Relaxed structures: I4/mmm NbPd3(001) on I-42m Cu2CdGeSe4(001)

2 cells of NbPd3(001) on 1 of Cu2CdGeSe4(001), with [1-10] along [100]; the film is strained by +4.4% and +4.4% in the plane and −4.7% along its normal. The learned potential PET-MAD placed the film on the substrate, for up to three pairs of terminations. DFT then relaxed up to 6 Å on each side of the interface, with the rest of the substrate held and the rest of the film rigid, and the same atoms of each slab alone.

The strained slab of I4/mmm NbPd3(001) alone (6 Nb and 18 Pd atoms), relaxed in r2SCAN+rVV10:
24
Lattice="5.754 0 0 0 5.754 0 0 0 22.4" pbc="T T F"
Pd 3.815 0.84 6.516
Pd 0.92 3.89 6.515
Nb 0.926 0.763 6.589
Nb 3.834 3.967 6.588
Pd 2.374 2.366 8.32
Pd 5.251 2.364 8.333
Pd 2.374 5.24 8.456
Pd 5.251 5.243 8.469
Pd 0.941 0.963 10.294
Nb 3.809 0.957 10.332
Nb 0.939 3.772 10.333
Pd 3.81 3.767 10.294
Pd 2.375 2.364 12.181
Pd 5.252 2.366 12.181
Pd 2.375 5.243 12.181
Pd 5.252 5.241 12.181
Nb 0.938 0.933 14.14
Pd 3.813 0.926 14.109
Pd 0.936 3.803 14.109
Nb 3.815 3.81 14.14
Pd 2.377 2.366 15.877
Pd 5.253 2.365 15.877
Pd 2.376 5.243 15.877
Pd 5.254 5.243 15.877

The interface (4 Cd, 8 Cu, 4 Ge, 6 Nb, 18 Pd and 16 Se atoms), relaxed in r2SCAN+rVV10:
56
Lattice="5.754 0 0 0 5.754 0 0 0 44.8" pbc="T T F"
Cu 2.879 0.012 6.62
Se 4.601 1.435 6.676
Se 1.166 4.33 6.673
Cd 2.874 2.876 8.128
Ge 5.753 5.752 8.202
Se 1.338 1.329 9.69
Se 4.413 4.424 9.689
Cu 2.877 0 10.939
Cu 0 2.877 10.939
Se 4.204 1.55 12.202
Se 1.55 4.204 12.202
Cd 0 0 13.698
Ge 2.877 2.877 13.698
Se 1.55 1.55 15.194
Se 4.204 4.204 15.194
Cu 2.877 0 16.458
Cu 0 2.877 16.458
Se 4.427 1.327 17.721
Se 1.327 4.427 17.721
Ge 0 0 19.217
Cd 2.877 2.877 19.217
Se 1.327 1.327 20.713
Se 4.427 4.427 20.713
Cu 2.877 0 21.971
Cu 0 2.877 21.963
Se 4.216 1.545 23.22
Se 1.539 4.208 23.22
Ge 2.877 2.876 24.733
Cd 0 5.753 24.732
Se 4.106 4.328 26.249
Se 1.654 1.417 26.251
Cu 5.747 2.861 27.155
Pd 1.426 1.411 28.815
Pd 4.291 1.405 28.842
Pd 1.443 4.309 28.844
Pd 4.308 4.305 28.816
Nb 2.868 2.858 30.612
Pd 5.743 2.857 30.613
Pd 2.866 5.736 30.635
Nb 5.745 5.736 30.599
Pd 1.426 4.293 32.55
Pd 1.427 1.422 32.553
Pd 4.308 1.42 32.55
Pd 4.306 4.294 32.552
Pd 2.87 2.856 34.44
Nb 5.741 2.858 34.389
Nb 2.864 5.736 34.389
Pd 5.747 5.733 34.44
Pd 1.432 1.419 36.361
Pd 4.31 1.419 36.361
Pd 1.433 4.296 36.361
Pd 4.309 4.296 36.361
Nb 2.874 2.861 38.131
Nb 5.751 5.738 38.131
Pd 5.744 2.857 38.199
Pd 2.867 5.734 38.199

The strained slab of I4/mmm NbPd3(001) alone (6 Nb and 18 Pd atoms), relaxed in r2SCAN+rVV10:
24
Lattice="5.754 0 0 0 5.754 0 0 0 22.4" pbc="T T F"
Pd 1.43 1.417 6.537
Pd 4.307 1.416 6.539
Pd 1.429 4.294 6.535
Pd 4.306 4.293 6.537
Nb 2.867 2.858 8.294
Pd 5.746 2.856 8.29
Pd 2.866 5.73 8.29
Nb 5.747 5.732 8.293
Pd 1.429 1.418 10.226
Pd 4.306 1.416 10.226
Pd 1.429 4.293 10.227
Pd 4.306 4.295 10.226
Pd 2.87 2.854 12.117
Nb 5.741 2.856 12.066
Nb 2.864 5.733 12.066
Pd 5.747 5.731 12.117
Pd 1.432 1.416 14.038
Pd 4.31 1.417 14.038
Pd 1.433 4.294 14.038
Pd 4.309 4.293 14.038
Nb 2.874 2.859 15.808
Nb 5.751 5.736 15.808
Pd 5.744 2.855 15.876
Pd 2.867 5.732 15.876
